Relaxed structures: I4/mcm CuAl2(110) on Fm-3m Al(111)

1 cell of CuAl2(110) on 3 of Al(111), with [1-11] along [1-21]; the film is strained by +1.7% and −0.4% in the plane and −0.4% along its normal. The learned potential PET-MAD placed the film on the substrate, for up to three pairs of terminations. DFT then relaxed up to 6 Å on each side of the interface, with the rest of the substrate held and the rest of the film rigid, and the same atoms of each slab alone.

The strained slab of I4/mcm CuAl2(110) alone (12 Al and 6 Cu atoms), relaxed in r2SCAN+rVV10:
18
Lattice="0 4.8717 0 -4.219 -2.4359 0 0 0 24" pbc="T T F"
Al -0.661 1.255 6.494
Cu -2.771 2.473 6.955
Cu -0.661 3.691 6.955
Al -2.771 0.037 7.651
Al -4.199 -2.375 9.055
Al -1.341 2.449 9.055
Al -2.769 0.037 10.401
Cu -2.769 2.473 11.145
Cu -0.66 3.691 11.145
Al -0.659 1.254 11.893
Al -2.097 -1.131 13.221
Al -3.448 1.21 13.223
Al -0.668 1.257 14.613
Cu -2.774 2.476 15.314
Cu -0.665 3.694 15.313
Al -2.775 0.039 16.137
Al -4.197 -2.368 17.436
Al -1.351 2.446 17.436

The interface (30 Al and 6 Cu atoms), relaxed in r2SCAN+rVV10:
36
Lattice="0 4.8717 0 -4.219 -2.4359 0 0 0 38.4" pbc="T T F"
Al -1.408 0.803 6.96
Al -2.814 3.239 6.96
Al -0.002 3.239 6.96
Al -4.217 -0.816 9.278
Al -2.811 1.62 9.278
Al -1.405 4.056 9.278
Al -2.813 0 11.575
Al 0 0 11.575
Al -1.406 2.436 11.575
Al -2.813 -1.624 13.871
Al -1.406 0.812 13.871
Al 0 3.248 13.871
Al -1.41 -0.788 16.192
Al -2.822 1.628 16.202
Al -0.015 1.646 16.194
Al -2.839 0.024 18.535
Al -0.01 0.035 18.509
Al -1.458 2.475 18.547
Al -1.365 0.831 20.755
Al -0.008 3.342 20.757
Al -2.773 -1.562 21.943
Cu -2.782 0.886 22.793
Cu -0.655 2.078 22.798
Al -0.672 -0.347 23.537
Al -3.426 -0.403 24.887
Al -2.087 2.14 24.893
Al -0.646 -0.352 26.212
Cu -2.755 0.867 26.969
Cu -0.645 2.085 26.968
Al -2.755 -1.569 27.709
Al -1.338 0.842 29.044
Al -4.178 0.891 29.043
Al -2.756 -1.572 30.45
Cu -2.756 0.865 31.142
Cu -0.645 2.083 31.143
Al -0.647 -0.352 31.547

The strained slab of I4/mcm CuAl2(110) alone (12 Al and 6 Cu atoms), relaxed in r2SCAN+rVV10:
18
Lattice="0 4.8717 0 -4.219 -2.4359 0 0 0 24" pbc="T T F"
Al -4.179 0.919 6.556
Al -1.299 0.882 6.556
Al -2.739 -1.535 7.855
Cu -2.739 0.901 8.684
Cu -0.629 2.118 8.693
Al -0.629 -0.317 9.368
Al -3.409 -0.365 10.783
Al -2.06 2.165 10.784
Al -0.622 -0.319 12.104
Cu -2.731 0.9 12.86
Cu -0.621 2.118 12.86
Al -2.731 -1.536 13.601
Al -4.154 0.924 14.935
Al -1.314 0.876 14.935
Al -2.732 -1.538 16.341
Cu -2.733 0.898 17.034
Cu -0.621 2.116 17.035
Al -0.624 -0.319 17.438
